Relaxed structures from a DFT study of a single Cu adatom on Cu(111) with W in a quarter of its top layer

They can include metastable forms and reference structures, such as a clean host or a free molecule. Learned potentials proposed many of the starting structures, and made any amorphous part.

A clean slab (Cu60W4, net moment 6.4 μB), relaxed in r2SCAN+rVV10 with the first 32 atoms held:
64
Lattice="10.0709 0 0 5.0354 8.7217 0 0 0 21.7" pbc="T T F"
Cu 1.259 0.727 2
Cu 3.777 0.727 2
Cu 6.295 0.727 2
Cu 8.812 0.727 2
Cu 2.518 2.907 2
Cu 5.036 2.907 2
Cu 7.553 2.907 2
Cu 10.071 2.907 2
Cu 3.777 5.087 2
Cu 6.295 5.087 2
Cu 8.812 5.087 2
Cu 11.33 5.087 2
Cu 5.036 7.268 2
Cu 7.553 7.268 2
Cu 10.071 7.268 2
Cu 12.589 7.268 2
Cu 2.518 1.453 4.056
Cu 5.036 1.453 4.056
Cu 7.553 1.453 4.056
Cu 10.071 1.453 4.056
Cu 3.777 3.634 4.056
Cu 6.295 3.634 4.056
Cu 8.812 3.634 4.056
Cu 11.33 3.634 4.056
Cu 5.036 5.814 4.056
Cu 7.553 5.814 4.056
Cu 10.071 5.814 4.056
Cu 12.589 5.814 4.056
Cu 6.295 7.995 4.056
Cu 8.812 7.995 4.056
Cu 11.33 7.995 4.056
Cu 13.848 7.995 4.056
Cu 0.003 0.001 6.105
Cu 2.515 0.001 6.105
Cu 5.039 0.001 6.105
Cu 7.551 0.001 6.105
Cu 1.259 2.177 6.105
Cu 3.777 2.18 6.107
Cu 6.295 2.177 6.105
Cu 8.812 2.18 6.107
Cu 2.521 4.362 6.105
Cu 5.033 4.362 6.105
Cu 7.556 4.362 6.105
Cu 10.068 4.362 6.105
Cu 3.777 6.538 6.105
Cu 6.295 6.541 6.107
Cu 8.812 6.538 6.105
Cu 11.33 6.541 6.107
Cu 3.777 0.718 8.184
Cu 8.812 0.718 8.184
Cu 2.511 2.911 8.184
Cu 5.043 2.911 8.184
Cu 7.546 2.911 8.184
Cu 10.078 2.911 8.184
Cu 6.295 5.079 8.184
Cu 11.33 5.079 8.184
Cu 5.029 7.272 8.184
Cu 7.561 7.272 8.184
Cu 10.064 7.272 8.184
Cu 12.596 7.272 8.184
W 1.259 0.727 8.268
W 6.295 0.727 8.268
W 3.777 5.087 8.268
W 8.812 5.087 8.268

A clean slab (Cu60W4, net moment 2.9 μB), relaxed in PBEsol with the first 32 atoms held:
64
Lattice="10.08 0 0 5.04 8.7295 0 0 0 21.7195" pbc="T T F"
Cu 1.26 0.727 2.002
Cu 3.78 0.727 2.002
Cu 6.3 0.727 2.002
Cu 8.82 0.727 2.002
Cu 2.52 2.909 2.002
Cu 5.04 2.909 2.002
Cu 7.56 2.909 2.002
Cu 10.08 2.909 2.002
Cu 3.78 5.092 2.002
Cu 6.3 5.092 2.002
Cu 8.82 5.092 2.002
Cu 11.34 5.092 2.002
Cu 5.04 7.274 2.002
Cu 7.56 7.274 2.002
Cu 10.08 7.274 2.002
Cu 12.6 7.274 2.002
Cu 2.52 1.455 4.059
Cu 5.04 1.455 4.059
Cu 7.56 1.455 4.059
Cu 10.08 1.455 4.059
Cu 3.78 3.637 4.059
Cu 6.3 3.637 4.059
Cu 8.82 3.637 4.059
Cu 11.34 3.637 4.059
Cu 5.04 5.819 4.059
Cu 7.56 5.819 4.059
Cu 10.08 5.819 4.059
Cu 12.6 5.819 4.059
Cu 6.3 8.002 4.059
Cu 8.82 8.002 4.059
Cu 11.34 8.002 4.059
Cu 13.86 8.002 4.059
Cu 0 -0.001 6.107
Cu 2.521 -0.001 6.107
Cu 5.04 -0.001 6.107
Cu 7.561 -0.001 6.107
Cu 1.26 2.183 6.107
Cu 3.78 2.182 6.123
Cu 6.3 2.183 6.107
Cu 8.82 2.182 6.123
Cu 2.52 4.364 6.107
Cu 5.041 4.364 6.107
Cu 7.56 4.364 6.107
Cu 10.081 4.364 6.107
Cu 3.78 6.547 6.107
Cu 6.3 6.547 6.123
Cu 8.82 6.547 6.107
Cu 11.34 6.547 6.123
W 1.26 0.727 8.216
Cu 3.78 0.713 8.21
W 6.3 0.727 8.216
Cu 8.82 0.713 8.21
Cu 2.508 2.917 8.21
Cu 5.053 2.917 8.21
Cu 7.548 2.917 8.21
Cu 10.093 2.917 8.21
W 3.78 5.092 8.216
Cu 6.3 5.077 8.21
W 8.82 5.092 8.216
Cu 11.34 5.077 8.21
Cu 5.028 7.282 8.21
Cu 7.573 7.282 8.21
Cu 10.068 7.282 8.21
Cu 12.613 7.282 8.21

A clean slab (Cu60W4, net moment 6.2 μB), relaxed in RPBE with the first 32 atoms held:
64
Lattice="10.3891 0 0 5.1946 8.9972 0 0 0 22.3857" pbc="T T F"
Cu 1.299 0.75 2.063
Cu 3.896 0.75 2.063
Cu 6.494 0.75 2.063
Cu 9.091 0.75 2.063
Cu 2.598 2.999 2.063
Cu 5.195 2.999 2.063
Cu 7.792 2.999 2.063
Cu 10.389 2.999 2.063
Cu 3.896 5.248 2.063
Cu 6.494 5.248 2.063
Cu 9.091 5.248 2.063
Cu 11.688 5.248 2.063
Cu 5.195 7.497 2.063
Cu 7.792 7.497 2.063
Cu 10.389 7.497 2.063
Cu 12.987 7.497 2.063
Cu 2.598 1.499 4.184
Cu 5.195 1.499 4.184
Cu 7.792 1.499 4.184
Cu 10.389 1.499 4.184
Cu 3.896 3.749 4.184
Cu 6.494 3.749 4.184
Cu 9.091 3.749 4.184
Cu 11.688 3.749 4.184
Cu 5.195 5.998 4.184
Cu 7.792 5.998 4.184
Cu 10.389 5.998 4.184
Cu 12.987 5.998 4.184
Cu 6.494 8.247 4.184
Cu 9.091 8.247 4.184
Cu 11.688 8.247 4.184
Cu 14.285 8.247 4.184
Cu 0 -0.001 6.29
Cu 2.598 -0.001 6.29
Cu 5.195 -0.001 6.29
Cu 7.793 -0.001 6.29
Cu 1.299 2.25 6.29
Cu 3.896 2.249 6.313
Cu 6.494 2.25 6.29
Cu 9.091 2.249 6.313
Cu 2.597 4.498 6.29
Cu 5.195 4.498 6.29
Cu 7.792 4.498 6.29
Cu 10.39 4.498 6.29
Cu 3.896 6.748 6.29
Cu 6.494 6.748 6.313
Cu 9.091 6.748 6.29
Cu 11.688 6.748 6.313
W 1.299 0.75 8.426
W 6.494 0.75 8.426
W 3.896 5.248 8.426
W 9.091 5.248 8.426
Cu 3.896 0.735 8.47
Cu 9.091 0.735 8.47
Cu 2.585 3.006 8.47
Cu 5.208 3.006 8.47
Cu 7.78 3.006 8.47
Cu 10.402 3.006 8.47
Cu 6.494 5.234 8.47
Cu 11.688 5.234 8.47
Cu 5.182 7.505 8.47
Cu 7.805 7.505 8.47
Cu 10.377 7.505 8.47
Cu 12.999 7.505 8.47
